Relaxed point defects in Ti3Ni7 (C2/m)

Each is one defect in a periodic cell, named by the atoms that it adds and removes. Nearby atoms may have rearranged, and its site needn't be the most stable one. Unless it was free, the lattice is the bulk crystal's, which may come from another functional.

One interstitial Cu atom (CuNi56Ti24), relaxed in r2SCAN with the lattice free:
81
Lattice="-13.2063 0 -0.0014 14.3265 -7.2586 -5.0113 -28.6531 0 10.0226" pbc="T T T"
Ni 6.229 -7.252 -4.051
Ni 2.269 -5.447 -3.733
Ti 4.747 -5.447 -3.16
Ni 7.135 -5.447 -2.519
Cu 0.808 -5.447 -2.03
Ti -3.734 -5.447 -1.926
Ti 2.87 -7.15 -1.832
Ti 2.87 -3.745 -1.832
Ni -1.351 -5.447 -1.505
Ni -7.536 -3.634 -1.54
Ni -5.108 -3.619 -1.001
Ni 1.504 -1.817 -1.01
Ni -8.88 -5.447 -0.602
Ni -2.562 -3.607 -0.592
Ni -9.098 -1.825 -0.573
Ni -11.164 -5.447 -0.224
Ti 0.039 -7.197 -0.06
Ti 0.039 -3.698 -0.06
Ti -6.527 -5.447 0.033
Ti -6.618 -1.812 -0.024
Ni -10.684 -0.045 0.537
Ni -4.088 -5.447 0.557
Ni -4.131 -1.815 0.564
Ni -10.606 -3.413 0.677
Ni -14.752 -1.898 0.882
Ni -14.728 -5.447 0.978
Ni -8.088 -3.614 0.99
Ni -5.633 -3.624 1.537
Ni -12.247 -1.833 1.496
Ni -5.649 -0.007 1.52
Ni -12.338 -5.447 1.68
Ti -9.578 -5.447 1.821
Ti -16.194 -3.632 1.848
Ti -16.197 -0.015 1.822
Ti -9.549 -1.707 1.951
Ni -13.832 -0.307 2.368
Ni -7.169 -5.447 2.498
Ni -13.781 -3.612 2.473
Ni -7.149 -1.817 2.491
Ti -17.97 -5.447 3.126
Ti -11.34 -3.62 3.136
Ti -17.969 -1.821 3.139
Ni -15.296 -5.447 3.437
Ni -21.898 -3.634 3.439
Ni -15.333 -1.839 3.44
Ni -21.863 -0.002 3.471
Ni -12.831 -5.447 3.972
Ni -19.433 -3.633 4.006
Ni -12.823 -1.819 4.001
Ni -19.434 -0.017 4.01
Ni -16.839 -7.254 4.408
Ni -23.439 -5.447 4.407
Ni -16.839 -3.641 4.408
Ni -23.425 -1.811 4.438
Ni -16.888 -0.029 4.419
Ti -20.942 -5.447 4.989
Ti -14.334 -3.62 4.963
Ti -20.945 -1.824 4.988
Ni -25.011 -3.591 5.548
Ni -18.447 -5.447 5.563
Ni -18.458 -1.822 5.575
Ni -24.932 -0.223 5.688
Ni -29.075 -5.447 5.923
Ni -29.078 -1.739 5.893
Ni -22.424 -3.643 5.972
Ni -22.414 -0.022 6.001
Ni -19.976 -3.629 6.531
Ni -26.573 -1.803 6.507
Ni -19.96 -0.012 6.548
Ti -30.523 -3.622 6.833
Ti -30.52 -0.004 6.859
Ti -23.875 -1.93 6.962
Ni -28.159 -3.329 7.379
Ni -21.476 -1.819 7.502
Ni -28.108 -0.025 7.484
Ti -25.667 -0.016 8.148
Ti -32.295 -1.816 8.151
Ni -29.66 -1.797 8.451
Ni -36.225 -0.002 8.45
Ni -33.759 -0.003 9.018
Ti -28.66 -0.016 9.974
